Relaxed point defects in BaSc2S4 (Pnma)

Each is one defect in a periodic cell, named by the atoms that it adds and removes. Nearby atoms may have rearranged, and its site needn't be the most stable one. Unless it was free, the lattice is the bulk crystal's, which may come from another functional.

Ba in place of one S atom (Ba13S47Sc24, charge +4), loosely relaxed in r2SCAN:
84
Lattice="0 -11.5239 0 -11.9639 0 0 0 0 -13.9207" pbc="T T T"
S -4.15 -10.566 -13.734
S -4.601 -6.747 -13.601
S -4.601 -2.861 -13.6
S -1.178 -6.526 -12.976
S -1.176 -3.078 -12.975
Ba -9.43 -10.559 -12.81
S -0.766 -10.565 -12.752
Sc -6.231 -10.566 -12.632
Sc -6.898 -6.723 -12.53
Sc -6.898 -2.884 -12.531
Sc -11.634 -8.216 -12.37
Sc -11.233 -4.8 -12.432
Sc -11.634 -1.385 -12.371
S -9.586 -6.849 -11.855
S -9.585 -2.757 -11.857
Ba -3.12 -8.619 -11.511
Ba -3.269 -4.801 -11.507
Ba -3.119 -0.99 -11.511
S -6.346 -8.703 -10.92
S -6.372 -4.803 -10.895
S -6.339 -0.907 -10.919
S -0.243 -8.652 -9.952
S -0.305 -4.804 -9.999
S -0.243 -0.955 -9.951
Ba -9.113 -4.801 -9.237
Ba -9.082 -8.598 -9.062
Ba -9.08 -1.013 -9.066
S -3.531 -10.567 -9.02
S -3.536 -6.733 -8.986
S -3.535 -2.875 -8.984
Sc -5.221 -8.642 -8.398
Sc -5.238 -4.803 -8.387
Sc -5.222 -0.967 -8.398
Sc -0.956 -10.567 -8.293
Sc -0.931 -6.69 -8.316
Sc -0.929 -2.917 -8.317
S -6.921 -10.566 -8.017
S -6.922 -6.712 -7.995
S -6.925 -2.896 -7.993
S -10.585 -10.567 -7.247
S -10.569 -6.701 -7.228
S -10.569 -2.905 -7.229
S -1.41 -8.637 -6.664
S -1.409 -0.97 -6.663
S -1.395 -4.804 -6.643
S -5.042 -8.638 -5.904
S -5.056 -4.804 -5.889
S -5.042 -0.971 -5.903
Sc -11.06 -8.648 -5.557
Sc -11.059 -0.961 -5.557
Sc -6.693 -10.567 -5.515
Sc -6.754 -6.713 -5.463
Sc -11.013 -4.803 -5.537
Sc -6.754 -2.895 -5.462
S -8.444 -8.64 -4.956
S -8.443 -0.967 -4.954
S -8.445 -4.804 -4.833
Ba -2.865 -10.565 -4.676
Ba -2.893 -6.725 -4.694
Ba -2.894 -2.883 -4.695
S -11.668 -10.567 -3.903
S -11.652 -6.74 -3.925
S -11.654 -2.867 -3.925
S -5.64 -10.567 -3.018
S -5.692 -6.724 -2.995
S -5.693 -2.884 -2.993
Ba -8.811 -10.564 -2.563
Ba -8.838 -6.752 -2.277
Ba -8.838 -2.852 -2.276
S -2.397 -8.626 -2.106
S -2.466 -4.803 -2.119
S -2.4 -0.983 -2.106
Sc -0.753 -6.67 -1.599
Sc -0.754 -2.94 -1.598
Sc -0.751 -10.571 -1.452
Sc -4.948 -8.605 -1.481
Sc -4.95 -1.003 -1.477
Sc -5.065 -4.803 -1.367
S -10.999 -4.804 -1.023
S -10.981 -8.659 -0.897
S -10.975 -0.948 -0.896
S -7.313 -8.785 -0.266
S -7.417 -4.804 -0.274
S -7.317 -0.82 -0.264

Ba in place of one S atom (Ba13S47Sc24, charge +3, atomic moments summing to 0.6 μB), loosely relaxed in r2SCAN:
84
Lattice="0 -11.5239 0 -11.9639 0 0 0 0 -13.9207" pbc="T T T"
S -4.525 -10.564 -13.658
S -4.52 -6.712 -13.65
S -4.519 -2.892 -13.649
S -0.94 -10.563 -12.896
S -0.933 -6.738 -12.795
S -0.932 -2.864 -12.796
Sc -6.838 -10.563 -12.6
Sc -6.831 -6.694 -12.575
Sc -6.831 -2.907 -12.575
Sc -11.2 -8.658 -12.504
Sc -11.197 -0.942 -12.505
Sc -11.194 -4.799 -12.411
S -9.476 -6.7 -11.967
S -9.475 -2.902 -11.965
S -9.473 -10.564 -11.93
Ba -3.098 -8.637 -11.657
Ba -3.097 -0.968 -11.656
Ba -3.093 -4.802 -11.583
S -6.216 -8.635 -10.946
S -6.251 -4.8 -10.9
S -6.217 -0.967 -10.943
S -0.188 -8.746 -9.898
S -0.244 -4.803 -9.935
S -0.191 -0.858 -9.901
Ba -8.968 -8.484 -9.591
Ba -8.973 -1.117 -9.581
Ba -9.096 -4.799 -9.23
S -3.676 -10.566 -9.1
S -3.49 -6.764 -8.981
S -3.489 -2.843 -8.981
Sc -1.309 -10.564 -8.51
Sc -5.289 -8.571 -8.462
Sc -5.198 -4.802 -8.453
Sc -5.289 -1.035 -8.464
Sc -0.867 -6.731 -8.34
Sc -0.867 -2.872 -8.341
S -7.133 -10.564 -7.972
S -6.937 -6.703 -8.001
S -6.937 -2.902 -8
S -10.49 -6.824 -7.227
S -10.489 -2.78 -7.228
Ba -10.064 -10.563 -6.946
S -1.366 -4.801 -6.68
S -1.193 -8.764 -6.643
S -1.189 -0.837 -6.645
S -5.043 -8.655 -5.948
S -5.05 -4.802 -5.925
S -5.044 -0.949 -5.95
Sc -10.974 -4.799 -5.642
Sc -6.746 -6.694 -5.456
Sc -6.747 -2.912 -5.456
Sc -6.635 -10.565 -5.397
Sc -11.135 -8.234 -5.175
Sc -11.13 -1.368 -5.177
S -8.524 -8.669 -4.889
S -8.522 -0.934 -4.891
S -8.43 -4.802 -4.842
Ba -2.866 -10.565 -4.654
Ba -2.908 -6.721 -4.694
Ba -2.907 -2.881 -4.694
S -11.547 -10.564 -4.077
S -11.758 -6.45 -3.806
S -11.76 -3.151 -3.808
S -5.687 -10.565 -3.017
S -5.705 -6.735 -3.037
S -5.705 -2.871 -3.037
Ba -8.846 -10.564 -2.232
Ba -8.856 -6.694 -2.213
Ba -8.858 -2.906 -2.216
S -2.437 -8.646 -2.127
S -2.5 -4.802 -2.09
S -2.439 -0.959 -2.127
Sc -0.774 -10.565 -1.484
Sc -5.03 -8.629 -1.408
Sc -0.843 -6.696 -1.391
Sc -5.041 -4.803 -1.421
Sc -0.845 -2.911 -1.39
Sc -5.031 -0.977 -1.406
S -11.056 -8.631 -1.096
S -11.058 -0.975 -1.097
S -11.066 -4.802 -0.984
S -7.345 -8.633 -0.312
S -7.348 -4.8 -0.309
S -7.346 -0.971 -0.312

Ba in place of one Sc atom (Ba13S48Sc23, charge -1), loosely relaxed in r2SCAN:
84
Lattice="0 -11.5239 0 -11.9639 0 0 0 0 -13.9207" pbc="T T T"
S -4.546 -10.565 -13.575
S -4.55 -6.722 -13.623
S -4.551 -2.884 -13.623
S -0.929 -10.563 -12.886
S -0.935 -6.734 -12.869
S -0.935 -2.868 -12.87
Sc -6.872 -10.565 -12.523
Sc -6.876 -6.719 -12.537
Sc -6.875 -2.884 -12.536
Sc -11.195 -8.644 -12.434
Sc -11.214 -4.798 -12.409
Sc -11.196 -0.953 -12.435
S -9.489 -10.564 -11.854
S -9.5 -6.714 -11.863
S -9.5 -2.889 -11.863
Ba -3.075 -8.637 -11.62
Ba -3.093 -4.802 -11.639
Ba -3.075 -0.971 -11.621
S -6.222 -8.584 -10.969
S -6.222 -1.018 -10.967
S -6.271 -4.802 -10.904
S -0.254 -8.652 -9.969
S -0.277 -4.802 -9.979
S -0.254 -0.952 -9.969
Ba -9.069 -8.622 -9.303
Ba -9.081 -4.801 -9.253
Ba -9.067 -0.983 -9.302
S -3.497 -6.691 -9.082
S -3.499 -2.914 -9.081
S -3.438 -10.566 -9.036
S -6.803 -10.562 -8.476
Sc -5.17 -8.609 -8.487
Sc -5.239 -4.803 -8.462
Sc -5.171 -0.995 -8.485
Sc -0.915 -6.725 -8.354
Sc -0.915 -2.88 -8.354
Sc -0.869 -10.565 -8.329
S -6.942 -6.721 -8.005
S -6.941 -2.884 -8.005
S -10.565 -6.712 -7.269
S -10.565 -2.893 -7.268
S -10.429 -10.564 -7.184
S -1.397 -8.645 -6.667
S -1.408 -4.801 -6.678
S -1.396 -0.96 -6.668
S -4.971 -8.492 -6
S -4.968 -1.112 -6
S -5.043 -4.802 -5.929
Ba -7.153 -10.566 -5.628
Sc -11.042 -4.802 -5.563
Sc -11.055 -8.591 -5.521
Sc -11.055 -1.012 -5.52
Sc -6.747 -6.675 -5.442
Sc -6.745 -2.927 -5.443
S -8.448 -4.799 -4.863
Ba -2.976 -10.567 -4.714
S -8.667 -8.278 -4.691
Ba -2.88 -6.69 -4.651
Ba -2.881 -2.911 -4.653
S -8.667 -1.326 -4.69
S -11.704 -10.563 -3.945
S -11.74 -6.676 -3.921
S -11.74 -2.93 -3.922
S -5.689 -6.724 -2.995
S -5.689 -2.884 -2.995
S -5.635 -10.565 -2.912
Ba -8.862 -10.568 -2.28
Ba -8.887 -6.659 -2.191
Ba -8.89 -2.941 -2.19
S -2.46 -8.653 -2.085
S -2.461 -0.956 -2.084
S -2.472 -4.802 -2.036
Sc -0.769 -10.57 -1.514
Sc -0.784 -6.736 -1.49
Sc -0.782 -2.877 -1.49
Sc -5.049 -8.662 -1.38
Sc -5.048 -4.804 -1.395
Sc -5.05 -0.945 -1.381
S -11.027 -8.648 -1.043
S -11.072 -4.805 -1.009
S -11.026 -0.96 -1.043
S -7.385 -8.65 -0.295
S -7.356 -4.801 -0.274
S -7.385 -0.955 -0.295

Sc in place of one S atom (Ba12S47Sc25, charge +1), loosely relaxed in r2SCAN:
84
Lattice="0 -11.5239 0 -11.9639 0 0 0 0 -13.9207" pbc="T T T"
S -4.558 -10.563 -13.596
S -4.569 -6.716 -13.602
S -4.569 -2.883 -13.599
S -0.964 -6.731 -12.877
S -0.964 -2.869 -12.878
S -0.971 -10.563 -12.849
Sc -6.898 -10.558 -12.529
Sc -11.22 -8.628 -12.467
Sc -6.905 -6.718 -12.526
Sc -6.911 -2.878 -12.529
Sc -11.216 -0.972 -12.466
Sc -11.226 -4.799 -12.447
S -9.523 -10.563 -11.913
S -9.522 -6.718 -11.909
S -9.52 -2.886 -11.895
Ba -3.128 -8.641 -11.585
Ba -3.111 -4.807 -11.617
Ba -3.124 -0.959 -11.589
S -6.3 -8.659 -10.88
S -6.279 -4.799 -10.911
S -6.297 -0.94 -10.881
S -0.3 -8.662 -9.985
S -0.303 -4.8 -10.003
S -0.298 -0.949 -9.987
Ba -9.143 -8.591 -9.39
Ba -9.138 -1.009 -9.372
Ba -9.079 -4.815 -9.316
S -3.581 -10.564 -8.998
S -3.559 -6.726 -9.029
S -3.552 -2.882 -9.035
Sc -5.265 -4.803 -8.461
Sc -5.265 -1.017 -8.461
Sc -0.963 -10.573 -8.387
Sc -5.274 -8.602 -8.437
Sc -0.951 -6.697 -8.396
Sc -0.936 -2.905 -8.381
S -6.961 -6.727 -7.989
S -6.965 -2.877 -7.997
S -7.183 -10.559 -7.808
S -10.553 -6.708 -7.331
S -10.536 -2.921 -7.339
S -1.448 -8.635 -6.714
S -1.409 -4.807 -6.689
S -1.386 -0.967 -6.695
Sc -9.233 -10.49 -6.159
S -4.923 -1.008 -5.952
S -4.974 -8.646 -5.926
S -5.006 -4.797 -5.94
Sc -11.25 -8.347 -5.571
Sc -11.005 -4.8 -5.628
Sc -11.151 -1.246 -5.563
Sc -6.688 -6.666 -5.466
Sc -6.712 -2.921 -5.467
Sc -6.417 -10.65 -5.315
S -8.399 -8.596 -4.864
S -8.426 -4.818 -4.866
S -8.391 -0.979 -4.905
Ba -2.786 -10.564 -4.676
Ba -2.893 -6.707 -4.663
Ba -2.867 -2.908 -4.662
S -11.311 -10.552 -4.332
S -11.712 -6.609 -3.916
S -11.692 -2.996 -3.926
S -5.683 -6.726 -3.007
S -5.683 -2.877 -3.01
S -5.614 -10.563 -2.943
Ba -8.866 -6.711 -2.271
Ba -8.857 -2.878 -2.29
Ba -8.827 -10.551 -2.229
S -2.429 -8.658 -2.108
S -2.478 -4.8 -2.056
S -2.427 -0.947 -2.11
Sc -0.788 -6.705 -1.465
Sc -0.779 -2.893 -1.467
Sc -0.803 -10.562 -1.373
Sc -5.025 -8.618 -1.353
Sc -5.065 -4.799 -1.388
Sc -5.028 -0.988 -1.356
S -11.052 -8.665 -1.092
S -11.046 -0.936 -1.094
S -11.033 -4.796 -1.037
S -7.368 -8.632 -0.297
S -7.391 -4.798 -0.294
S -7.371 -0.966 -0.298

Sc in place of one S atom (Ba12S47Sc25, charge +3, atomic moments summing to 1.1 μB), loosely relaxed in r2SCAN:
84
Lattice="0 -11.5239 0 -11.9639 0 0 0 0 -13.9207" pbc="T T T"
S -4.574 -10.564 -13.616
S -4.585 -6.714 -13.625
S -4.586 -2.891 -13.624
S -0.969 -6.735 -12.866
S -0.969 -2.868 -12.865
S -0.984 -10.564 -12.809
Sc -6.912 -10.563 -12.542
Sc -11.226 -8.63 -12.477
Sc -6.914 -6.718 -12.541
Sc -6.917 -2.886 -12.54
Sc -11.225 -0.972 -12.476
Sc -11.24 -4.8 -12.45
S -9.533 -10.565 -11.909
S -9.53 -6.72 -11.917
S -9.53 -2.886 -11.914
Ba -3.151 -8.629 -11.622
Ba -3.125 -4.804 -11.633
Ba -3.15 -0.978 -11.623
S -6.313 -8.658 -10.885
S -6.289 -4.802 -10.915
S -6.313 -0.944 -10.885
S -0.311 -8.681 -9.969
S -0.315 -4.802 -9.999
S -0.311 -0.926 -9.969
Ba -9.136 -8.574 -9.425
Ba -9.138 -1.031 -9.419
Ba -9.081 -4.804 -9.342
S -3.644 -10.566 -9.042
S -3.57 -6.73 -9.03
S -3.57 -2.878 -9.031
Sc -1.161 -10.567 -8.463
Sc -5.297 -8.569 -8.473
Sc -5.273 -4.804 -8.479
Sc -5.297 -1.038 -8.479
Sc -0.969 -6.697 -8.401
Sc -0.969 -2.908 -8.4
S -6.975 -6.722 -7.987
S -6.975 -2.884 -7.987
S -7.226 -10.564 -7.802
S -10.557 -6.689 -7.337
S -10.556 -2.921 -7.338
S -1.399 -8.659 -6.72
S -1.42 -4.804 -6.692
S -1.394 -0.947 -6.719
Sc -9.286 -10.554 -6.163
S -4.964 -8.634 -5.957
S -4.957 -0.981 -5.962
S -5.016 -4.804 -5.95
Sc -11.192 -8.304 -5.56
Sc -11.032 -4.802 -5.632
Sc -11.182 -1.299 -5.559
Sc -6.694 -6.668 -5.465
Sc -6.695 -2.942 -5.466
Sc -6.377 -10.579 -5.317
S -8.396 -8.63 -4.886
S -8.434 -4.804 -4.891
S -8.398 -0.975 -4.897
Ba -2.742 -10.566 -4.655
Ba -2.888 -6.704 -4.657
Ba -2.883 -2.903 -4.658
S -11.308 -10.564 -4.44
S -11.709 -6.595 -3.905
S -11.706 -3.01 -3.907
S -5.625 -10.566 -2.967
S -5.703 -6.735 -3.029
S -5.702 -2.87 -3.03
Ba -8.882 -6.711 -2.26
Ba -8.879 -2.891 -2.262
Ba -8.857 -10.565 -2.233
S -2.448 -8.652 -2.113
S -2.492 -4.802 -2.068
S -2.447 -0.953 -2.113
Sc -5.043 -8.615 -1.366
Sc -0.808 -6.705 -1.449
Sc -5.079 -4.802 -1.405
Sc -0.806 -2.901 -1.449
Sc -5.043 -0.992 -1.365
Sc -0.864 -10.566 -1.318
S -11.088 -8.683 -1.103
S -11.086 -0.924 -1.103
S -11.055 -4.802 -1.035
S -7.384 -8.64 -0.304
S -7.4 -4.802 -0.299
S -7.384 -0.964 -0.303

Sc in place of one S atom (Ba12S47Sc25, charge +5), loosely relaxed in r2SCAN:
84
Lattice="0 -11.5239 0 -11.9639 0 0 0 0 -13.9207" pbc="T T T"
S -4.554 -10.564 -13.642
S -4.566 -6.714 -13.642
S -4.566 -2.891 -13.641
S -0.976 -10.564 -12.767
S -0.956 -6.74 -12.834
S -0.956 -2.863 -12.834
Sc -6.878 -10.563 -12.561
Sc -6.884 -6.703 -12.554
Sc -6.885 -2.901 -12.555
Sc -11.216 -8.637 -12.503
Sc -11.226 -4.801 -12.451
Sc -11.214 -0.965 -12.503
S -9.514 -6.719 -11.957
S -9.513 -2.887 -11.957
S -9.511 -10.565 -11.94
Ba -3.144 -8.629 -11.646
Ba -3.113 -4.802 -11.646
Ba -3.144 -0.978 -11.645
S -6.294 -8.653 -10.892
S -6.272 -4.802 -10.913
S -6.294 -0.95 -10.892
S -0.284 -4.803 -9.982
S -0.276 -8.712 -9.935
S -0.278 -0.894 -9.934
Ba -9.09 -8.558 -9.505
Ba -9.091 -1.049 -9.504
Ba -9.081 -4.803 -9.349
S -3.72 -10.564 -9.067
S -3.542 -6.719 -9.033
S -3.543 -2.888 -9.034
Sc -1.3 -10.565 -8.512
Sc -5.273 -8.495 -8.507
Sc -5.268 -4.804 -8.496
Sc -5.273 -1.11 -8.51
Sc -0.949 -6.702 -8.404
Sc -0.952 -2.905 -8.405
S -6.979 -6.711 -7.99
S -6.977 -2.895 -7.989
S -7.396 -10.564 -7.758
S -10.519 -6.758 -7.3
S -10.52 -2.85 -7.301
S -1.366 -8.673 -6.707
S -1.378 -4.804 -6.696
S -1.367 -0.935 -6.706
Sc -9.212 -10.561 -6.054
S -4.972 -8.629 -5.988
S -5.021 -4.804 -5.961
S -4.964 -0.98 -5.991
Sc -10.999 -4.803 -5.651
Sc -11.238 -8.202 -5.465
Sc -6.686 -6.648 -5.462
Sc -6.686 -2.961 -5.462
Sc -11.238 -1.403 -5.469
Sc -6.318 -10.573 -5.329
S -8.438 -8.637 -4.865
S -8.429 -4.802 -4.878
S -8.431 -0.962 -4.867
Ba -2.91 -6.694 -4.654
Ba -2.908 -2.916 -4.655
S -11.279 -10.565 -4.622
Ba -2.764 -10.563 -4.639
S -11.738 -6.528 -3.88
S -11.737 -3.077 -3.882
S -5.65 -10.566 -2.98
S -5.724 -6.735 -3.039
S -5.723 -2.871 -3.039
Ba -8.865 -10.563 -2.15
Ba -8.89 -6.709 -2.206
Ba -8.889 -2.894 -2.208
S -2.457 -8.647 -2.128
S -2.514 -4.803 -2.062
S -2.457 -0.959 -2.129
Sc -5.043 -8.61 -1.376
Sc -0.854 -6.701 -1.408
Sc -5.08 -4.803 -1.409
Sc -0.853 -2.907 -1.408
Sc -5.043 -0.997 -1.375
Sc -0.933 -10.566 -1.264
S -11.13 -8.694 -1.131
S -11.129 -0.912 -1.132
S -11.086 -4.802 -1.033
S -7.368 -8.634 -0.295
S -7.389 -4.802 -0.299
S -7.368 -0.97 -0.295

Sc in place of one S atom (Ba12S47Sc25, charge +2, atomic moments summing to 1.7 μB), loosely relaxed in r2SCAN:
84
Lattice="0 -11.5239 0 -11.9639 0 0 0 0 -13.9207" pbc="T T T"
S -4.561 -10.564 -13.597
S -4.57 -6.716 -13.611
S -4.57 -2.888 -13.611
S -0.957 -6.735 -12.863
S -0.957 -2.866 -12.862
S -0.972 -10.562 -12.823
Sc -6.899 -10.563 -12.531
Sc -11.213 -8.63 -12.469
Sc -6.902 -6.717 -12.534
Sc -6.903 -2.884 -12.535
Sc -11.213 -0.968 -12.469
Sc -11.229 -4.799 -12.44
S -9.521 -10.563 -11.895
S -9.519 -6.719 -11.901
S -9.519 -2.884 -11.901
Ba -3.136 -8.632 -11.604
Ba -3.114 -4.803 -11.616
Ba -3.137 -0.973 -11.604
S -6.298 -8.653 -10.881
S -6.275 -4.801 -10.908
S -6.298 -0.949 -10.88
S -0.293 -8.679 -9.966
S -0.302 -4.802 -9.993
S -0.294 -0.924 -9.966
Ba -9.122 -8.575 -9.402
Ba -9.124 -1.029 -9.402
Ba -9.068 -4.802 -9.331
S -3.625 -10.564 -9.028
S -3.554 -6.731 -9.016
S -3.555 -2.875 -9.02
Sc -5.259 -4.803 -8.459
Sc -1.137 -10.564 -8.447
Sc -5.291 -8.575 -8.448
Sc -0.944 -6.701 -8.382
Sc -0.946 -2.905 -8.384
Sc -5.292 -1.03 -8.447
S -6.966 -6.719 -7.986
S -6.966 -2.885 -7.985
S -7.198 -10.565 -7.835
S -10.536 -6.677 -7.334
S -10.537 -2.924 -7.334
S -1.354 -8.663 -6.709
S -1.398 -4.802 -6.684
S -1.365 -0.944 -6.712
Sc -9.258 -10.574 -6.175
S -4.945 -8.622 -5.948
S -5.009 -4.802 -5.938
S -4.949 -0.977 -5.947
Sc -11 -4.797 -5.619
Sc -11.124 -8.307 -5.541
Sc -6.693 -6.686 -5.456
Sc -6.693 -2.92 -5.455
Sc -11.143 -1.292 -5.543
Sc -6.445 -10.558 -5.319
S -8.399 -8.601 -4.87
S -8.42 -4.801 -4.874
S -8.395 -1.005 -4.866
Ba -2.782 -10.564 -4.67
Ba -2.868 -6.706 -4.666
Ba -2.873 -2.899 -4.664
S -11.298 -10.563 -4.41
S -11.693 -6.593 -3.895
S -11.7 -3.013 -3.897
S -5.68 -6.73 -3.016
S -5.681 -2.875 -3.014
S -5.616 -10.564 -2.947
Ba -8.863 -6.713 -2.275
Ba -8.862 -2.888 -2.275
Ba -8.829 -10.563 -2.245
S -2.431 -8.655 -2.11
S -2.476 -4.802 -2.061
S -2.433 -0.949 -2.108
Sc -0.788 -6.705 -1.455
Sc -0.788 -2.898 -1.454
Sc -5.031 -8.623 -1.364
Sc -5.064 -4.803 -1.397
Sc -5.031 -0.981 -1.364
Sc -0.833 -10.564 -1.342
S -11.062 -8.678 -1.094
S -11.062 -0.927 -1.094
S -11.037 -4.801 -1.024
S -7.373 -8.638 -0.295
S -7.387 -4.801 -0.293
S -7.373 -0.965 -0.294

Sc in place of one S atom (Ba12S47Sc25, charge +4, atomic moments summing to 0.4 μB), loosely relaxed in r2SCAN:
84
Lattice="0 -11.5239 0 -11.9639 0 0 0 0 -13.9207" pbc="T T T"
S -4.568 -10.565 -13.626
S -4.583 -6.714 -13.631
S -4.583 -2.892 -13.63
S -0.963 -6.736 -12.851
S -0.979 -10.564 -12.786
S -0.963 -2.868 -12.849
Sc -6.9 -10.564 -12.547
Sc -11.219 -8.63 -12.482
Sc -6.908 -6.719 -12.54
Sc -11.23 -4.802 -12.451
Sc -6.908 -2.887 -12.541
Sc -11.218 -0.97 -12.483
S -9.524 -10.565 -11.928
S -9.524 -6.72 -11.923
S -9.524 -2.885 -11.924
Ba -3.153 -8.629 -11.629
Ba -3.125 -4.803 -11.638
Ba -3.152 -0.978 -11.627
S -6.308 -8.662 -10.884
S -6.287 -4.802 -10.916
S -6.307 -0.942 -10.883
S -0.308 -8.683 -9.961
S -0.302 -4.799 -9.993
S -0.304 -0.919 -9.957
Ba -9.124 -1.022 -9.451
Ba -9.125 -8.585 -9.449
Ba -9.079 -4.802 -9.345
S -3.65 -10.565 -9.04
S -3.564 -6.728 -9.032
S -3.562 -2.878 -9.03
Sc -1.18 -10.562 -8.473
Sc -5.288 -8.553 -8.484
Sc -5.275 -4.802 -8.495
Sc -5.288 -1.051 -8.484
Sc -0.975 -6.694 -8.412
Sc -0.973 -2.907 -8.406
S -6.977 -6.722 -7.991
S -6.976 -2.883 -7.99
S -7.241 -10.567 -7.783
S -10.549 -6.719 -7.326
S -10.545 -2.882 -7.319
S -1.399 -8.655 -6.707
S -1.405 -4.802 -6.694
S -1.387 -0.947 -6.7
Sc -9.209 -10.559 -6.146
S -4.959 -8.622 -5.962
S -5.014 -4.803 -5.962
S -4.955 -0.986 -5.963
Sc -11.023 -4.806 -5.65
Sc -11.232 -8.26 -5.534
Sc -6.687 -6.647 -5.472
Sc -6.688 -2.959 -5.471
Sc -11.225 -1.354 -5.512
Sc -6.328 -10.568 -5.319
S -8.419 -8.621 -4.924
S -8.437 -4.803 -4.889
S -8.423 -0.985 -4.925
Ba -2.747 -10.564 -4.643
Ba -2.899 -6.693 -4.646
Ba -2.9 -2.914 -4.648
S -11.255 -10.565 -4.517
S -11.721 -6.58 -3.907
S -11.725 -3.04 -3.902
S -5.641 -10.566 -2.968
S -5.717 -6.738 -3.034
S -5.718 -2.869 -3.034
Ba -8.856 -10.564 -2.209
Ba -8.88 -6.71 -2.24
Ba -8.879 -2.896 -2.239
S -2.452 -8.652 -2.116
S -2.501 -4.804 -2.059
S -2.452 -0.955 -2.118
Sc -5.047 -8.612 -1.364
Sc -0.829 -6.707 -1.424
Sc -5.086 -4.804 -1.405
Sc -0.83 -2.902 -1.421
Sc -5.047 -0.995 -1.364
Sc -0.893 -10.567 -1.286
S -11.104 -8.688 -1.116
S -11.103 -0.92 -1.116
S -11.069 -4.803 -1.042
S -7.383 -8.64 -0.301
S -7.4 -4.803 -0.294
S -7.383 -0.965 -0.301

Sc in place of one Ba atom (Ba11S48Sc25, charge +1), relaxed in r2SCAN:
84
Lattice="0 -11.5239 0 -11.9639 0 0 0 0 -13.9207" pbc="T T T"
S -4.601 -10.563 -13.609
S -4.59 -6.715 -13.623
S -4.59 -2.889 -13.623
S -0.927 -10.561 -12.902
S -0.929 -6.71 -12.856
S -0.928 -2.89 -12.857
Sc -6.934 -10.562 -12.555
Sc -11.193 -8.642 -12.474
Sc -6.91 -6.7 -12.538
Sc -6.911 -2.901 -12.538
Sc -11.194 -0.951 -12.475
Sc -11.192 -4.798 -12.439
S -9.511 -10.562 -11.83
S -9.501 -6.715 -11.831
S -9.502 -2.884 -11.831
Ba -3.086 -8.644 -11.688
Ba -3.086 -0.96 -11.687
Ba -3.113 -4.802 -11.637
S -6.263 -8.647 -10.916
S -6.286 -4.8 -10.879
S -6.262 -0.953 -10.916
S -0.294 -8.604 -9.982
S -0.295 -0.997 -9.981
S -0.323 -4.8 -9.943
Ba -9.089 -8.624 -9.28
Ba -9.089 -0.979 -9.279
Ba -9.114 -4.8 -9.239
S -3.552 -6.743 -9.051
S -3.552 -2.861 -9.051
S -3.515 -10.564 -8.91
Sc -0.693 -10.562 -8.453
Sc -5.34 -8.574 -8.53
Sc -5.34 -1.028 -8.529
Sc -5.218 -4.801 -8.439
Sc -0.975 -6.694 -8.346
Sc -0.975 -2.907 -8.345
S -6.95 -10.563 -8.001
S -6.942 -6.71 -7.954
S -6.941 -2.893 -7.953
S -10.474 -10.563 -7.262
S -10.619 -6.745 -7.255
S -10.62 -2.857 -7.254
S -1.433 -8.772 -6.65
S -1.457 -4.802 -6.624
S -1.434 -0.831 -6.649
Sc -3.241 -10.564 -6.437
S -4.94 -8.742 -5.964
S -4.941 -0.861 -5.962
S -4.991 -4.802 -5.903
Sc -11.086 -4.802 -5.57
Sc -10.998 -8.669 -5.52
Sc -10.998 -0.934 -5.52
Sc -6.745 -10.563 -5.425
Sc -6.717 -6.671 -5.42
Sc -6.718 -2.934 -5.421
S -8.405 -8.62 -4.897
S -8.426 -4.802 -4.903
S -8.405 -0.982 -4.898
Ba -2.851 -6.846 -4.587
Ba -2.85 -2.758 -4.588
S -11.628 -10.563 -3.955
S -11.662 -6.739 -3.952
S -11.661 -2.865 -3.953
S -5.721 -10.565 -3.02
S -5.689 -6.74 -3.029
S -5.689 -2.865 -3.029
Ba -8.865 -10.563 -2.277
Ba -8.871 -6.726 -2.279
Ba -8.87 -2.875 -2.28
S -2.456 -4.803 -2.085
S -2.47 -8.623 -1.984
S -2.47 -0.982 -1.985
Sc -0.83 -10.566 -1.577
Sc -0.772 -6.742 -1.464
Sc -0.773 -2.867 -1.465
Sc -5.055 -8.676 -1.411
Sc -5.031 -4.801 -1.397
Sc -5.055 -0.929 -1.41
S -11.027 -8.645 -1.058
S -11.028 -0.96 -1.058
S -11.022 -4.803 -1.035
S -7.395 -8.631 -0.286
S -7.381 -4.801 -0.311
S -7.396 -0.971 -0.286
